Relaxed point defects in CNS2F5 (P-1)

Each is one defect in a periodic cell, named by the atoms that it adds and removes. Nearby atoms may have rearranged, and its site needn't be the most stable one. Unless it was free, the lattice is the bulk crystal's, which may come from another functional.

One C vacancy (C7F40N8S16, charge +2), loosely relaxed in r2SCAN+rVV10:
71
Lattice="0.168 -6.2204 -7.6656 -0.0569 8.199 -7.6319 9.5173 -7.0473 0.0457" pbc="T T T"
F 1.136 1.255 -14.693
F 3.167 0.307 -14.514
C 5.487 -1.732 -13.653
S 1.903 0.437 -13.571
F 7.551 -5.465 -13.206
S 4.892 -3.021 -13.058
F 2.491 1.814 -13.018
F 0.659 0.627 -12.585
F 2.693 -0.326 -12.411
F 6.875 -4.195 -10.747
F 8.758 -5.351 -10.487
F 2.264 -3.86 -10.455
F 2.115 3.413 -10.509
F 4.228 -4.949 -10.274
F 4.097 2.326 -10.328
C 9.116 -2.27 -9.975
S 4.932 -1.055 -9.971
F 2.19 1.255 -9.952
N 8.617 -3.245 -9.579
S 0.444 -1.248 -9.637
F 6.875 -6.07 -9.502
S 7.681 -4.749 -9.518
S 3.025 -4.606 -9.264
C 4.255 -2.287 -9.34
S 2.871 2.555 -9.342
C 9.098 -9.475 -9.089
N 3.75 -3.208 -8.71
N 3.533 3.939 -8.67
N 8.414 -10.351 -8.578
F 6.678 -4.024 -8.559
F 1.586 2.735 -8.417
F 8.543 -5.2 -8.295
F 1.789 -4.351 -8.3
F 6.304 2.752 -8.346
F 3.552 1.656 -8.241
F 3.753 -5.439 -8.133
F 5.87 0.319 -7.099
F 5.987 -6.658 -6.956
F 7.759 -0.903 -6.98
F 7.951 -7.76 -6.89
F 1.074 0.277 -6.872
F 3.016 -0.847 -6.786
N 5.992 -8.948 -6.601
N 5.735 -1.903 -6.504
N 1.122 5.217 -6.533
N 1.111 -1.896 -5.979
S 6.579 -0.539 -5.98
S 6.702 -7.603 -5.912
C 5.221 -2.819 -5.884
C 0.563 4.317 -5.92
S 1.956 -0.346 -5.744
F 2.707 0.998 -5.535
F 7.415 -6.319 -5.291
S 4.513 -4.049 -5.264
S 9.349 -3.926 -5.238
S 0.681 -2.949 -5.014
F 5.515 -7.385 -4.873
F 5.424 -0.134 -4.944
F 7.496 -8.489 -4.8
F 7.316 -1.351 -4.818
F 0.864 0.085 -4.666
F 2.806 -1.017 -4.57
S 0.404 -2.064 -2.912
F 6.917 -4.738 -2.778
F 8.935 -5.716 -2.57
F 7.08 -6.893 -2.239
S 4.705 -2.03 -2.226
F 2.148 0.257 -2.07
S 7.657 -5.542 -1.614
C 4.08 -3.303 -1.623
F 8.381 -6.41 -0.502

One C vacancy (C7F40N8S16, charge -2), loosely relaxed in r2SCAN+rVV10:
71
Lattice="0.168 -6.2204 -7.6656 -0.0569 8.199 -7.6319 9.5173 -7.0473 0.0457" pbc="T T T"
F 1.28 1.267 -14.678
F 3.126 0.002 -14.489
C 5.366 -1.888 -13.631
S 1.889 0.34 -13.548
F 7.361 -5.266 -13.064
S 4.588 -3.111 -13.118
F 2.704 1.582 -13.005
F 0.691 0.742 -12.575
F 2.545 -0.536 -12.371
F 4.164 2.259 -10.569
F 8.954 -4.501 -10.454
F 2.357 -3.824 -10.445
F 6.907 -3.504 -10.449
F 4.314 -4.929 -10.27
F 7.116 -5.687 -10.091
S 0.276 5.936 -10.052
F 2.054 1.159 -10.017
S 0.294 -1.123 -9.765
S 4.584 -0.885 -9.836
S 2.785 2.625 -9.534
S 7.751 -4.399 -9.392
S 3.104 -4.631 -9.269
C 9.07 -9.401 -9.175
C 4.153 -2.236 -9.241
C 9.012 -2.183 -9.236
N 3.843 -3.268 -8.656
N 3.708 4.175 -8.74
N 8.483 -10.322 -8.621
N 8.373 -3.038 -8.608
F 8.523 -5.373 -8.403
F 6.5 -4.39 -8.399
F 3.576 1.784 -8.431
F 1.57 2.811 -8.353
F 6.38 2.783 -8.384
F 1.853 -4.397 -8.321
F 3.8 -5.507 -8.148
F 5.786 0.425 -7.036
F 5.892 -6.871 -6.856
F 7.807 -0.543 -6.909
F 1.127 0.21 -6.927
F 7.907 -7.847 -6.774
F 3.124 -0.882 -6.731
N 6.04 -9.167 -6.518
N 5.921 -1.83 -6.548
N 0.88 5.255 -6.505
N 1.094 -2.122 -6.416
C 5.476 -2.78 -5.905
S 6.558 -0.415 -5.932
C 0.481 4.247 -5.941
S 6.656 -7.787 -5.813
S 1.83 -0.673 -5.768
S 0.49 -3.156 -5.416
S 9.439 -4.113 -5.32
F 2.547 0.703 -5.278
F 7.272 -6.463 -5.166
S 4.886 -4.017 -5.225
F 1.702 -4.204 -4.896
F 5.353 -0.19 -4.91
F 5.425 -7.637 -4.799
F 7.386 -1.176 -4.783
F 7.454 -8.626 -4.7
F 0.606 -0.252 -4.71
F 2.646 -1.398 -4.522
F 7.052 -4.813 -2.834
F 9.072 -5.748 -2.505
F 7.221 -6.929 -2.168
S 5.302 -1.974 -2.183
F 2.23 0.268 -2.141
S 7.763 -5.533 -1.601
C 4.42 -3.164 -1.621
F 8.457 -6.342 -0.423

One C vacancy (C7F40N8S16, charge +1, atomic moments summing to 0.7 μB), loosely relaxed in r2SCAN+rVV10:
71
Lattice="0.168 -6.2204 -7.6656 -0.0569 8.199 -7.6319 9.5173 -7.0473 0.0457" pbc="T T T"
F 1.101 1.27 -14.674
C 5.466 -1.799 -13.615
S 1.882 0.39 -13.609
F 7.606 -5.541 -13.159
S 4.876 -3.087 -13.017
F 2.46 1.753 -12.986
F 0.649 0.53 -12.596
F 2.696 -0.403 -12.486
F 7.084 -3.765 -10.681
F 8.887 -5.093 -10.498
F 2.227 -3.775 -10.43
F 4.158 2.334 -10.373
F 2.105 3.286 -10.447
F 4.21 -4.841 -10.277
S 0.21 -1.177 -9.904
S 5 -1.05 -9.94
F 2.344 1.135 -9.937
F 6.877 -5.821 -9.85
C 9.143 -2.263 -9.646
S 7.774 -4.57 -9.492
C 9.006 -9.442 -9.254
S 3.005 -4.538 -9.26
C 4.265 -2.243 -9.308
S 2.959 2.472 -9.325
N 8.752 -3.246 -9.069
N 8.439 -10.356 -8.668
N 3.707 -3.134 -8.677
N 3.564 3.876 -8.661
F 6.655 -4.053 -8.495
F 6.321 2.774 -8.373
F 8.434 -5.397 -8.327
F 1.772 -4.317 -8.281
F 3.753 1.597 -8.279
F 1.714 2.537 -8.346
F 3.751 -5.38 -8.139
F 5.946 -6.738 -6.977
F 0.982 0.053 -7.043
F 5.86 0.266 -7.008
F 3.2 -7.855 -6.93
F 7.913 -7.823 -6.911
F 7.682 -1.03 -6.905
F 3.081 -0.701 -6.814
N 5.961 -9.018 -6.572
N 1.125 5.206 -6.641
N 5.641 -1.936 -6.347
C 0.526 4.299 -6.072
S 6.685 -7.661 -5.921
N 1.304 -1.965 -5.939
S 6.568 -0.574 -5.878
C 4.986 -2.781 -5.797
S 1.899 -0.316 -5.821
F 2.411 1.169 -5.76
S 9.269 -3.945 -5.45
F 7.387 -6.35 -5.336
S 4.184 -4.016 -5.255
S 1.597 -3.088 -4.984
F 5.496 -7.417 -4.877
F 7.48 -8.508 -4.807
F 5.455 -0.11 -4.841
F 0.716 0.037 -4.818
F 7.277 -1.41 -4.729
F 2.849 -0.657 -4.57
F 6.891 -4.758 -2.835
F 8.912 -5.747 -2.644
S 0.262 -2.088 -2.648
F 7.055 -6.9 -2.254
S 4.679 -2.024 -2.132
F 2.144 0.331 -2.082
S 7.66 -5.542 -1.665
C 4.082 -3.334 -1.586
F 8.392 -6.405 -0.553

One C vacancy (C7F40N8S16, charge -1, atomic moments summing to 0.7 μB), loosely relaxed in r2SCAN+rVV10:
71
Lattice="0.168 -6.2204 -7.6656 -0.0569 8.199 -7.6319 9.5173 -7.0473 0.0457" pbc="T T T"
F 1.279 1.315 -14.639
F 3.134 0.068 -14.451
C 5.38 -1.86 -13.635
S 1.893 0.377 -13.514
F 7.362 -5.287 -13.07
S 4.604 -3.074 -13.106
F 2.687 1.633 -12.953
F 0.683 0.765 -12.547
F 2.55 -0.496 -12.343
F 8.951 -4.553 -10.494
F 2.366 -3.802 -10.47
F 6.918 -3.562 -10.493
F 4.146 2.231 -10.498
F 4.321 -4.913 -10.28
F 7.118 -5.735 -10.093
F 2.039 1.129 -9.955
S 0.302 -1.146 -9.787
S 4.621 -0.885 -9.843
S 0.413 6.006 -9.817
S 2.774 2.597 -9.475
S 7.756 -4.437 -9.433
S 3.105 -4.611 -9.29
C 4.169 -2.228 -9.255
C 9.054 -9.414 -9.204
C 9.068 -2.198 -9.242
N 3.831 -3.25 -8.663
N 8.385 -3.064 -8.714
N 3.68 4.146 -8.7
N 8.461 -10.325 -8.638
F 8.541 -5.372 -8.429
F 1.834 -4.382 -8.351
F 6.527 -4.389 -8.43
F 3.548 1.76 -8.358
F 6.362 2.773 -8.384
F 1.537 2.8 -8.311
F 3.778 -5.493 -8.166
F 5.78 0.4 -7.033
F 5.921 -6.849 -6.861
F 7.806 -0.564 -6.922
F 1.157 0.187 -6.908
F 7.935 -7.839 -6.802
F 3.083 -0.946 -6.731
N 5.925 -1.856 -6.553
N 6.059 -9.145 -6.532
N 0.9 5.291 -6.486
N 1.059 -2.054 -6.315
C 5.495 -2.814 -5.913
S 6.564 -0.438 -5.936
C 0.473 4.29 -5.93
S 6.684 -7.772 -5.828
S 1.857 -0.651 -5.764
S 0.478 -3.228 -5.571
S 9.382 -4.057 -5.324
F 2.598 0.678 -5.289
F 7.325 -6.458 -5.183
S 4.924 -4.064 -5.23
F 5.357 -0.22 -4.91
F 5.473 -7.617 -4.798
F 1.611 -4.099 -4.813
F 7.395 -1.196 -4.793
F 0.66 -0.28 -4.753
F 7.5 -8.625 -4.724
F 2.613 -1.424 -4.577
F 7.012 -4.821 -2.84
F 9.037 -5.754 -2.532
F 7.191 -6.939 -2.175
S 5.173 -1.968 -2.213
F 2.226 0.291 -2.175
S 7.731 -5.543 -1.617
C 4.35 -3.177 -1.609
F 8.445 -6.345 -0.442

One C vacancy (C7F40N8S16, charge -3, atomic moments summing to 0.8 μB), loosely relaxed in r2SCAN+rVV10:
71
Lattice="0.168 -6.2204 -7.6656 -0.0569 8.199 -7.6319 9.5173 -7.0473 0.0457" pbc="T T T"
F 1.318 1.264 -14.671
F 3.155 -0.007 -14.419
C 5.368 -2.024 -13.725
S 1.905 0.338 -13.518
F 7.378 -5.317 -13.084
S 4.508 -3.123 -12.976
F 2.701 1.587 -12.967
F 0.673 0.757 -12.583
F 2.514 -0.522 -12.319
F 8.974 -4.521 -10.467
F 6.934 -3.53 -10.514
F 4.128 2.33 -10.545
F 2.316 -3.812 -10.435
F 4.297 -4.877 -10.215
F 7.13 -5.706 -10.123
S 0.274 5.945 -10.067
F 2.082 1.101 -9.991
S 4.689 -0.956 -9.899
S 0.276 -1.121 -9.745
S 2.733 2.639 -9.538
S 7.749 -4.404 -9.426
C 9.005 -2.178 -9.262
C 9.035 -9.399 -9.164
S 3.06 -4.596 -9.244
C 4.151 -2.231 -9.239
N 3.57 4.209 -8.792
N 8.446 -10.325 -8.626
N 3.741 -3.21 -8.617
N 8.36 -3.037 -8.647
F 6.479 -4.386 -8.459
F 8.499 -5.365 -8.415
F 3.545 1.836 -8.422
F 1.509 2.797 -8.35
F 6.349 2.753 -8.406
F 1.785 -4.392 -8.318
F 3.75 -5.449 -8.102
F 5.794 0.384 -7.043
F 7.821 -0.576 -6.945
F 1.215 0.225 -6.92
F 8.003 -7.65 -6.803
F 5.851 -6.723 -6.808
N 6.07 -9.43 -6.728
F 3.194 -0.919 -6.712
N 5.964 -1.885 -6.577
N 0.893 5.257 -6.485
N 1.125 -2.108 -6.382
S 6.576 -0.462 -5.956
C 5.5 -2.823 -5.927
C 0.501 4.238 -5.937
S 6.72 -7.695 -5.762
S 1.889 -0.677 -5.764
S 0.489 -3.121 -5.386
S 9.448 -4.131 -5.344
F 2.633 0.673 -5.262
S 4.906 -4.055 -5.239
F 7.298 -6.355 -5.074
F 1.715 -4.209 -4.905
F 5.388 -0.255 -4.917
F 7.43 -1.226 -4.821
F 0.672 -0.246 -4.714
F 7.641 -8.591 -4.616
F 5.414 -7.616 -4.635
F 2.673 -1.44 -4.509
F 7.014 -4.8 -2.841
F 9.041 -5.721 -2.535
F 7.209 -6.919 -2.212
S 5.182 -1.947 -2.22
F 2.227 0.278 -2.119
C 4.295 -3.134 -1.662
S 7.731 -5.532 -1.617
F 8.444 -6.352 -0.452

One N vacancy (C8F40N7S16, charge +1), loosely relaxed in r2SCAN+rVV10:
71
Lattice="0.168 -6.2204 -7.6656 -0.0569 8.199 -7.6319 9.5173 -7.0473 0.0457" pbc="T T T"
F 1.185 1.351 -14.626
F 3.186 0.34 -14.453
C 5.408 -1.8 -13.594
S 1.912 0.467 -13.522
F 7.363 -5.364 -13
S 4.713 -3.044 -13.022
F 2.535 1.815 -12.929
F 0.664 0.684 -12.541
F 2.67 -0.333 -12.362
F 2.357 -3.784 -10.593
F 6.988 -3.71 -10.55
F 2.153 3.386 -10.487
F 4.329 -4.869 -10.393
F 8.977 -4.765 -10.409
F 4.153 2.345 -10.307
F 7.087 -5.861 -9.988
S 9.625 -8.123 -9.921
S 4.957 -1.009 -9.879
F 2.263 1.24 -9.917
S 0.128 6.115 -9.893
S 3.094 -4.599 -9.421
S 7.751 -4.532 -9.407
C 9.018 -9.368 -9.271
C 4.285 -2.273 -9.326
C 8.954 -2.2 -9.307
S 2.907 2.578 -9.327
N 3.762 -3.226 -8.755
N 8.43 -3.153 -8.75
N 3.56 3.965 -8.661
N 8.58 -10.326 -8.62
F 1.798 -4.414 -8.493
F 6.497 -4.375 -8.449
F 1.634 2.719 -8.39
F 3.765 -5.488 -8.302
F 8.479 -5.423 -8.313
F 3.619 1.69 -8.217
F 1.105 -0.018 -7.007
F 5.824 0.353 -7.008
F 5.97 -6.784 -6.933
F 7.953 -7.834 -6.815
F 7.831 -0.653 -6.832
F 2.982 -1.186 -6.722
N 6.019 -9.065 -6.536
N 5.917 -1.906 -6.526
N 1.104 5.298 -6.528
S 0.212 -3.432 -6.305
C 0.963 -2.189 -6.02
C 0.563 4.35 -5.977
S 6.679 -7.691 -5.855
C 5.418 -2.852 -5.929
S 6.565 -0.499 -5.891
S 1.847 -0.649 -5.76
F 2.62 0.68 -5.509
S 9.373 -3.956 -5.392
S 4.748 -4.101 -5.328
F 7.357 -6.381 -5.248
F 5.322 -0.264 -4.902
F 5.465 -7.471 -4.845
F 0.658 -0.179 -4.828
F 7.461 -8.538 -4.724
F 7.332 -1.276 -4.72
F 2.566 -1.332 -4.528
F 6.988 -4.692 -2.782
F 8.953 -5.77 -2.578
F 2.242 0.298 -2.333
F 7.047 -6.837 -2.186
S 4.84 -2.039 -2.172
S 7.702 -5.514 -1.622
C 4.146 -3.289 -1.604
F 6.44 -5.313 -0.688
F 8.402 -6.373 -0.481

One N vacancy (C8F40N7S16, charge -1), loosely relaxed in r2SCAN+rVV10:
71
Lattice="0.168 -6.2204 -7.6656 -0.0569 8.199 -7.6319 9.5173 -7.0473 0.0457" pbc="T T T"
F 1.186 1.281 -14.657
F 3.192 0.286 -14.473
C 5.415 -1.842 -13.617
S 1.903 0.406 -13.548
S 4.695 -3.091 -13.081
F 2.522 1.757 -12.954
F 7.467 -5.403 -12.948
F 0.654 0.617 -12.57
F 2.671 -0.384 -12.378
F 2.346 -3.806 -10.586
F 2.21 3.483 -10.553
F 7.029 -3.645 -10.536
F 4.346 -4.834 -10.362
F 4.156 2.356 -10.366
F 9.012 -4.7 -10.327
F 2.218 1.331 -10.005
S 0.092 6.149 -9.972
F 7.111 -5.785 -9.942
S 4.856 -0.977 -9.848
S 0.345 -1.132 -9.699
S 3.074 -4.614 -9.41
S 7.764 -4.448 -9.353
S 2.913 2.629 -9.387
C 4.201 -2.251 -9.287
C 8.938 -2.123 -9.292
C 9.026 -9.383 -9.215
N 8.345 -10.28 -8.729
N 3.709 -3.224 -8.734
N 8.418 -3.061 -8.69
N 3.628 3.977 -8.704
F 1.782 -4.475 -8.505
F 1.637 2.832 -8.471
F 6.259 2.825 -8.475
F 6.473 -4.279 -8.442
F 3.778 -5.481 -8.277
F 3.577 1.713 -8.287
F 8.452 -5.327 -8.233
F 6.004 -6.841 -7.021
F 1.132 0.347 -6.952
F 5.913 0.387 -6.967
F 7.977 -7.877 -6.752
F 3.177 -0.924 -6.797
F 7.878 -0.678 -6.806
N 1.109 5.24 -6.557
N 6.028 -9.102 -6.54
C 0.693 -2.868 -6.51
N 5.948 -1.886 -6.516
C 5.343 -2.794 -5.962
C 0.692 4.242 -5.97
S 6.681 -7.708 -5.872
S 6.611 -0.506 -5.86
S 1.851 -0.651 -5.746
S 4.592 -4.018 -5.422
S 0.174 2.918 -5.402
F 7.292 -6.365 -5.279
S 0.307 -3.814 -5.344
F 2.646 0.67 -5.282
F 5.39 -7.457 -4.946
F 5.395 -0.246 -4.864
F 7.365 -8.511 -4.671
F 7.369 -1.328 -4.704
F 0.614 -0.135 -4.596
F 2.733 -1.445 -4.452
F 6.865 -4.678 -2.922
F 8.894 -5.651 -2.688
F 7.035 -6.823 -2.354
F 2.292 0.269 -2.331
S 4.792 -1.977 -2.226
S 7.621 -5.465 -1.745
C 4.161 -3.248 -1.648
F 8.33 -6.333 -0.617

One S vacancy (C8F40N8S15, charge -2), loosely relaxed in r2SCAN+rVV10:
71
Lattice="0.168 -6.2204 -7.6656 -0.0569 8.199 -7.6319 9.5173 -7.0473 0.0457" pbc="T T T"
F 1.052 1.047 -14.653
C 5.488 -1.775 -13.551
S 1.925 0.335 -13.535
F 7.751 -5.664 -13.097
S 4.906 -3.096 -13.027
F 2.328 1.792 -13
F 0.687 0.379 -12.524
F 2.837 -0.278 -12.358
S 8.746 -2.99 -12.257
C 9.051 -2.017 -10.92
F 6.949 -3.736 -10.752
F 2.182 3.487 -10.715
F 2.208 -3.963 -10.597
F 4.304 -4.792 -10.428
F 8.928 -5.312 -10.286
F 4.16 2.497 -10.289
N 9.253 -1.395 -9.957
F 2.265 1.387 -9.985
S 4.889 -1.089 -9.824
F 6.813 -5.776 -9.646
S 0.312 -1.111 -9.517
S 3.047 -4.707 -9.449
S 2.821 2.771 -9.431
C 4.142 -2.328 -9.302
S 7.756 -4.55 -9.244
C 9.077 -9.415 -9.031
N 3.532 -3.25 -8.782
N 3.403 4.217 -8.818
F 1.474 2.97 -8.648
N 8.451 -10.348 -8.529
F 1.766 -4.702 -8.517
F 6.263 2.891 -8.358
F 3.858 -5.502 -8.333
F 6.445 -4.014 -8.278
F 3.452 1.992 -8.214
F 8.31 -5.453 -7.977
F 6.102 0.293 -7.055
F 1.179 0.679 -7.051
F 6.115 -6.744 -6.993
F 3.323 -0.503 -7.017
F 3.255 -7.803 -6.851
F 7.847 -1.114 -6.863
F 8.018 -7.877 -6.583
N 5.979 -8.969 -6.471
N 5.718 -1.89 -6.463
N 1.388 5.055 -6.469
N 1.325 -3.166 -6.397
C 5.207 -2.848 -5.909
S 6.652 -0.65 -5.911
S 1.985 -0.378 -5.914
C 0.754 4.16 -5.91
S 6.676 -7.602 -5.798
C 0.52 -3.522 -5.636
S 4.527 -4.113 -5.368
F 2.702 0.961 -5.382
S 0.022 2.933 -5.367
F 7.335 -6.282 -5.204
F 5.36 -7.263 -4.941
F 5.535 -0.114 -4.914
F 7.285 -1.525 -4.712
F 2.928 -1.205 -4.7
F 0.746 -0.024 -4.72
F 7.253 -8.395 -4.531
F 6.97 -4.633 -2.78
F 8.917 -5.729 -2.515
F 2.384 0.128 -2.365
F 6.99 -6.785 -2.227
S 5.015 -1.969 -2.242
C 4.152 -3.129 -1.725
S 7.648 -5.478 -1.592
F 8.273 -6.396 -0.461

One S vacancy (C8F40N8S15, charge -1, atomic moments summing to 0.8 μB), loosely relaxed in r2SCAN+rVV10:
71
Lattice="0.168 -6.2204 -7.6656 -0.0569 8.199 -7.6319 9.5173 -7.0473 0.0457" pbc="T T T"
F 1.077 1.105 -14.644
C 5.506 -1.786 -13.562
S 1.929 0.338 -13.549
F 7.688 -5.605 -13.088
S 5.009 -3.119 -12.987
F 2.415 1.76 -12.999
F 0.706 0.432 -12.525
F 2.817 -0.347 -12.4
S 8.81 -2.902 -12.341
C 9.118 -1.963 -10.966
F 7.076 -3.683 -10.813
F 2.182 3.406 -10.652
F 2.195 -3.906 -10.515
F 4.259 -4.81 -10.373
F 9.05 -5.251 -10.33
F 4.177 2.429 -10.264
N 9.337 -1.35 -10.001
F 2.296 1.302 -9.942
F 6.929 -5.754 -9.755
S 4.974 -1.1 -9.838
S 9.605 -8.159 -9.704
S 3.032 -4.653 -9.361
S 2.852 2.687 -9.392
S 7.846 -4.532 -9.293
C 4.204 -2.314 -9.287
C 8.977 -9.443 -9.144
N 3.43 4.129 -8.77
N 3.583 -3.21 -8.732
N 8.461 -10.401 -8.573
F 1.517 2.863 -8.571
F 1.772 -4.579 -8.402
F 3.832 -5.466 -8.259
F 6.5 -4.073 -8.325
F 6.28 2.815 -8.346
F 3.509 1.897 -8.178
F 8.389 -5.501 -8.054
F 6.08 -6.737 -7.035
F 6.038 0.32 -7.036
F 3.24 -7.862 -6.885
F 7.831 -1.037 -6.865
F 3.209 -0.575 -6.863
F 1.108 0.341 -6.949
F 7.983 -7.88 -6.651
N 5.936 -8.964 -6.499
N 5.716 -1.878 -6.465
N 1.294 5.083 -6.5
N 1.249 -2.7 -6.414
C 0.638 4.207 -5.952
C 5.268 -2.862 -5.898
S 6.636 -0.615 -5.905
S 6.646 -7.598 -5.845
S 2.007 -0.363 -5.794
C 0.493 -3.251 -5.719
S 9.343 -4.029 -5.361
F 2.597 1.029 -5.39
F 7.324 -6.278 -5.26
S 4.628 -4.141 -5.33
F 5.348 -7.255 -4.97
F 5.491 -0.122 -4.9
F 7.286 -1.479 -4.718
F 0.786 -0.166 -4.728
F 7.249 -8.387 -4.582
F 2.896 -1.091 -4.639
F 6.947 -4.745 -2.791
F 8.919 -5.808 -2.532
F 2.3 0.185 -2.251
F 7.007 -6.885 -2.197
S 5 -2.013 -2.188
C 4.158 -3.198 -1.675
S 7.652 -5.557 -1.596
F 8.307 -6.441 -0.456

One F vacancy (C8F39N8S16, charge +1), loosely relaxed in r2SCAN+rVV10:
71
Lattice="0.168 -6.2204 -7.6656 -0.0569 8.199 -7.6319 9.5173 -7.0473 0.0457" pbc="T T T"
F 1.282 1.198 -14.71
F 3.292 0.224 -14.461
C 5.528 -1.848 -13.576
S 1.971 0.333 -13.578
F 7.452 -5.434 -12.954
S 4.876 -3.096 -12.96
F 2.559 1.688 -12.961
F 0.688 0.53 -12.643
F 2.706 -0.452 -12.387
F 2.32 -3.733 -10.594
F 2.57 3.591 -10.593
F 7.02 -3.732 -10.522
F 8.971 -4.854 -10.431
F 4.277 -4.837 -10.348
F 3.731 1.821 -10.267
F 7.053 -5.883 -9.955
S 0.228 -1.159 -9.934
S 0.034 6.123 -9.936
S 5.113 -1.093 -9.816
S 3.004 -4.55 -9.405
S 7.777 -4.571 -9.394
C 8.998 -9.411 -9.301
C 4.306 -2.285 -9.278
C 8.959 -2.227 -9.327
S 3.12 2.843 -9.292
F 1.661 2.53 -8.938
N 8.54 -3.227 -8.755
N 8.394 -10.314 -8.73
N 3.683 -3.185 -8.73
N 3.85 4.078 -8.721
F 1.713 -4.359 -8.51
F 6.556 -4.368 -8.403
F 6.33 2.756 -8.352
F 8.504 -5.481 -8.317
F 3.662 -5.449 -8.268
F 3.567 1.957 -8.085
F 6.011 -6.845 -7.034
F 1.208 0.34 -7.018
F 5.898 0.355 -6.967
F 8.003 -7.858 -6.828
F 3.181 -0.716 -6.842
F 7.859 -0.727 -6.805
N 6.078 -9.103 -6.553
N 1.235 -1.927 -6.58
N 1.232 5.135 -6.603
N 5.898 -1.903 -6.502
C 0.723 -2.889 -6.021
C 0.605 4.241 -6.034
S 6.728 -7.701 -5.901
C 5.386 -2.863 -5.946
S 1.906 -0.557 -5.907
S 6.601 -0.532 -5.859
S 9.567 -11.208 -5.433
S 4.703 -4.138 -5.417
S 9.347 -4.001 -5.424
F 7.353 -6.349 -5.335
F 2.57 0.768 -5.312
F 5.469 -7.464 -4.933
F 0.666 -0.313 -4.929
F 5.365 -0.263 -4.866
F 7.473 -8.487 -4.724
F 2.65 -1.384 -4.745
F 7.337 -1.354 -4.697
F 8.8 -5.634 -2.796
F 6.737 -4.682 -2.813
F 6.985 -6.837 -2.332
F 2.172 0.341 -2.336
S 4.663 -1.712 -2.212
S 7.618 -5.498 -1.731
C 4.199 -3.03 -1.665
F 8.427 -6.379 -0.698

One F vacancy (C8F39N8S16, charge -1), loosely relaxed in r2SCAN+rVV10:
71
Lattice="0.168 -6.2204 -7.6656 -0.0569 8.199 -7.6319 9.5173 -7.0473 0.0457" pbc="T T T"
F 1.217 1.321 -14.657
F 3.213 0.314 -14.462
C 5.418 -1.812 -13.68
S 1.935 0.444 -13.54
S 4.697 -3.058 -13.142
F 7.412 -5.365 -13.031
F 2.554 1.783 -12.941
F 0.672 0.654 -12.574
F 2.681 -0.366 -12.381
F 2.316 -3.731 -10.546
F 7.033 -3.6 -10.543
F 4.124 2.265 -10.501
F 4.311 -4.765 -10.351
F 9.001 -4.701 -10.34
F 7.074 -5.754 -10.005
S 0.213 -1.111 -9.856
S 4.76 -0.894 -9.896
F 2.074 1.052 -9.939
S 0.396 5.995 -9.834
S 2.73 2.568 -9.472
S 3.064 -4.538 -9.374
S 7.745 -4.453 -9.379
C 9.015 -9.404 -9.264
C 4.174 -2.181 -9.301
C 9.07 -2.214 -9.234
N 8.477 -10.346 -8.691
N 3.712 -3.152 -8.707
N 8.404 -3.082 -8.684
N 3.601 4.119 -8.658
F 1.774 -4.384 -8.453
F 6.455 -4.276 -8.47
F 3.561 1.746 -8.376
F 3.765 -5.41 -8.257
F 8.4 -5.364 -8.264
F 1.526 2.681 -8.261
F 6.037 -6.779 -6.959
F 1.147 0.28 -6.968
F 5.879 0.359 -7.049
F 7.996 -7.868 -6.817
F 3.146 -0.714 -6.817
F 7.851 -0.689 -6.838
N 6.041 -9.067 -6.583
N 1.24 -1.979 -6.525
N 5.898 -1.892 -6.537
N 1.126 5.272 -6.543
C 0.608 4.319 -5.976
S 6.719 -7.716 -5.884
C 0.737 -2.933 -5.947
C 5.421 -2.829 -5.9
S 1.883 -0.577 -5.869
S 6.574 -0.495 -5.907
S 9.599 -11.243 -5.318
S 9.441 -3.976 -5.349
F 2.514 0.77 -5.292
F 7.402 -6.418 -5.245
S 4.804 -4.059 -5.219
F 5.484 -7.487 -4.896
F 0.642 -0.363 -4.874
F 5.337 -0.209 -4.935
F 7.455 -8.58 -4.743
F 2.657 -1.374 -4.714
F 7.323 -1.272 -4.722
F 6.966 -4.736 -2.891
F 8.974 -5.739 -2.654
F 7.099 -6.881 -2.302
F 2.254 0.348 -2.301
S 4.97 -1.946 -2.231
S 7.69 -5.522 -1.709
C 4.22 -3.179 -1.585
F 6.399 -5.398 -0.809
F 8.398 -6.389 -0.576

One F vacancy (C8F39N8S16, charge -3), loosely relaxed in r2SCAN+rVV10:
71
Lattice="0.168 -6.2204 -7.6656 -0.0569 8.199 -7.6319 9.5173 -7.0473 0.0457" pbc="T T T"
F 1.358 1.567 -14.593
C 5.449 -1.765 -13.565
S 2.096 0.581 -13.434
S 4.645 -2.987 -13.082
F 7.414 -5.364 -12.971
F 2.76 1.914 -12.837
F 0.749 0.913 -12.325
F 3.033 -0.296 -12.076
F 2.387 -3.757 -10.562
F 6.876 -3.814 -10.562
F 2.037 3.359 -10.47
F 4.311 -4.921 -10.378
F 8.92 -4.767 -10.369
F 4.134 2.512 -10.436
S 0.198 -1.375 -10.29
F 7.081 -5.943 -9.965
S 4.736 -0.943 -9.95
F 2.396 1.211 -10.008
S 9.426 -0.949 -9.897
S 3.078 -4.596 -9.391
S 7.683 -4.568 -9.386
S 2.911 2.569 -9.387
C 9.009 -9.421 -9.321
C 4.218 -2.245 -9.326
C 8.782 -2.205 -9.298
N 3.862 -3.264 -8.737
N 8.247 -3.16 -8.739
N 3.458 3.996 -8.7
N 8.422 -10.243 -8.6
F 6.399 -4.481 -8.453
F 1.817 -4.354 -8.467
F 3.782 1.737 -8.354
F 1.691 2.531 -8.396
F 3.738 -5.509 -8.283
F 8.425 -5.425 -8.278
F 6.262 2.921 -8.294
N 0.948 4.746 -7.1
F 6.186 -6.817 -6.993
F 3.224 -0.518 -7.019
F 5.942 0.398 -7.037
F 3.57 -7.716 -6.839
F 7.897 -0.668 -6.773
F 8.12 -7.899 -6.651
N 1.298 -2.15 -6.658
N 5.932 -1.859 -6.556
N 6.144 -9.064 -6.459
C 0.445 4.031 -6.309
C 0.659 -2.969 -6.057
C 5.405 -2.802 -5.983
S 6.605 -0.478 -5.89
S 1.893 -0.396 -5.937
S 6.796 -7.678 -5.805
S 4.713 -4.057 -5.42
S 9.352 -11.151 -5.291
F 7.447 -6.347 -5.23
S 9.249 -4.027 -5.221
F 2.635 0.948 -5.231
F 5.331 -0.205 -4.956
F 5.511 -7.369 -4.914
F 2.792 -1.287 -4.93
F 7.288 -1.278 -4.691
F 7.445 -8.469 -4.574
F 0.73 -0.432 -4.64
F 6.851 -4.672 -2.782
F 8.858 -5.715 -2.563
F 2.191 0.323 -2.298
S 4.702 -1.982 -2.194
F 6.957 -6.799 -2.148
S 7.616 -5.441 -1.582
C 4.029 -3.243 -1.617
F 8.311 -6.314 -0.455
